Relaxed crystal structures

Ca3Sc2C7 (I4/mmm), relaxed in r2SCAN:
{"group": "I4/mmm", "cell": {"a": 3.588, "c": 26.534}, "sites": [["C", "2a", 0, 0, 0], ["Ca", "2b", 0, 0, 0.5], ["Sc", "4e", 0, 0, 0.0779], ["Ca", "4e", 0, 0, 0.2053], ["C", "4e", 0, 0, 0.4015], ["C", "4e", 0, 0, 0.3505], ["C", "4e", 0, 0, 0.3009]]}

Ca2MgC6 (Cmce), relaxed in r2SCAN:
{"group": "Cmce", "cell": {"a": 17.381, "b": 5.525, "c": 5.526}, "sites": [["Mg", "4a", 0, 0, 0], ["Ca", "8d", 0.3458, 0, 0], ["C", "8d", 0.1279, 0, 0], ["C", "8d", 0.1999, 0, 0], ["C", "8f", 0, 0.5794, 0.0798]]}

Ca3Mn2B10 (P2/m), relaxed in r2SCAN:
{"group": "P2/m", "cell": {"a": 5.864, "b": 3.505, "c": 7.719, "beta": 101.94}, "sites": [["Ca", "1a", 0, 0, 0], ["Ca", "2m", 0.559, 0, 0.2562], ["Mn", "2m", 0.098, 0, 0.3747], ["B", "2n", 0.6502, 0.5, 0.0008], ["B", "2n", 0.8934, 0.5, 0.2098], ["B", "2n", 0.2084, 0.5, 0.2213], ["B", "2n", 0.8652, 0.5, 0.428], ["B", "2n", 0.3514, 0.5, 0.4509]]}

Ca3Mn2B10 (P2/m), no spin, relaxed in r2SCAN:
{"group": "P2/m", "cell": {"a": 5.823, "b": 3.458, "c": 7.691, "beta": 101.89}, "sites": [["Ca", "1a", 0, 0, 0], ["Ca", "2m", 0.5591, 0, 0.2635], ["Mn", "2m", 0.0867, 0, 0.3834], ["B", "2n", 0.6503, 0.5, 0.0014], ["B", "2n", 0.895, 0.5, 0.2116], ["B", "2n", 0.2042, 0.5, 0.2265], ["B", "2n", 0.8657, 0.5, 0.4286], ["B", "2n", 0.3496, 0.5, 0.4491]]}

Ca3Lu2C7 (I4/mmm), relaxed in r2SCAN:
{"group": "I4/mmm", "cell": {"a": 3.626, "c": 26.931}, "sites": [["C", "2a", 0, 0, 0], ["Ca", "2b", 0, 0, 0.5], ["Lu", "4e", 0, 0, 0.0807], ["Ca", "4e", 0, 0, 0.2066], ["C", "4e", 0, 0, 0.3998], ["C", "4e", 0, 0, 0.3495], ["C", "4e", 0, 0, 0.3005]]}

CaC2 (Immm), relaxed in r2SCAN:
{"group": "Immm", "cell": {"a": 3.779, "b": 4.871, "c": 5.33}, "sites": [["Ca", "2a", 0, 0, 0], ["C", "4h", 0, 0.1282, 0.5]]}

CaC2 (Immm), relaxed in r2SCAN:
{"group": "Immm", "cell": {"a": 4.201, "b": 4.52, "c": 15.931}, "sites": [["Ca", "2a", 0, 0, 0], ["Ca", "4i", 0, 0, 0.3332], ["C", "4f", 0.3517, 0.5, 0], ["C", "8l", 0, 0.1381, 0.1673]]}

CaC2 (Immm), relaxed in r2SCAN:
{"group": "Immm", "cell": {"a": 2.67, "b": 6.461, "c": 7.307}, "sites": [["Ca", "4j", 0.5, 0, 0.294], ["C", "4g", 0, 0.114, 0], ["C", "4h", 0, 0.2667, 0.5]]}
